Relaxed crystal structures

LiHfPtIn (F-43m), relaxed in r2SCAN:
{"group": "F-43m", "cell": {"a": 6.471}, "sites": [["Hf", "4a", 0, 0, 0], ["In", "4b", 0.5, 0.5, 0.5], ["Pt", "4c", 0.25, 0.25, 0.25], ["Li", "4d", 0.75, 0.75, 0.75]]}

LuMgPtIn (F-43m), relaxed in r2SCAN:
{"group": "F-43m", "cell": {"a": 6.749}, "sites": [["Lu", "4a", 0, 0, 0], ["In", "4b", 0.5, 0.5, 0.5], ["Pt", "4c", 0.25, 0.25, 0.25], ["Mg", "4d", 0.75, 0.75, 0.75]]}

InGaS2 (Pmn21), relaxed in r2SCAN:
{"group": "Pmn2_1", "cell": {"a": 3.784, "b": 4.831, "c": 10.106}, "sites": [["In", "2a", 0, 0.8559, 0.115], ["Ga", "2a", 0, 0.6257, 0.877], ["S", "2a", 0, 0.6613, 0.3495], ["S", "2a", 0, 0.8115, 0.6665]]}

TlInS2 (R-3m), relaxed in r2SCAN:
{"group": "R-3m", "cell": {"a": 3.865, "c": 67.311}, "sites": [["In", "3a", 0, 0, 0], ["In", "6c", 0, 0, 0.1111], ["Tl", "3b", 0, 0, 0.5], ["Tl", "6c", 0, 0, 0.7222], ["S", "6c", 0, 0, 0.3547], ["S", "6c", 0, 0, 0.423], ["S", "6c", 0, 0, 0.7991]]}

Tl3In3Se2S4 (R-3m), relaxed in r2SCAN:
{"group": "R-3m", "cell": {"a": 3.923, "c": 68.026}, "sites": [["In", "3a", 0, 0, 0], ["In", "6c", 0, 0, 0.1123], ["Tl", "3b", 0, 0, 0.5], ["Tl", "6c", 0, 0, 0.7247], ["Se", "6c", 0, 0, 0.3563], ["S", "6c", 0, 0, 0.4248], ["S", "6c", 0, 0, 0.7998]]}
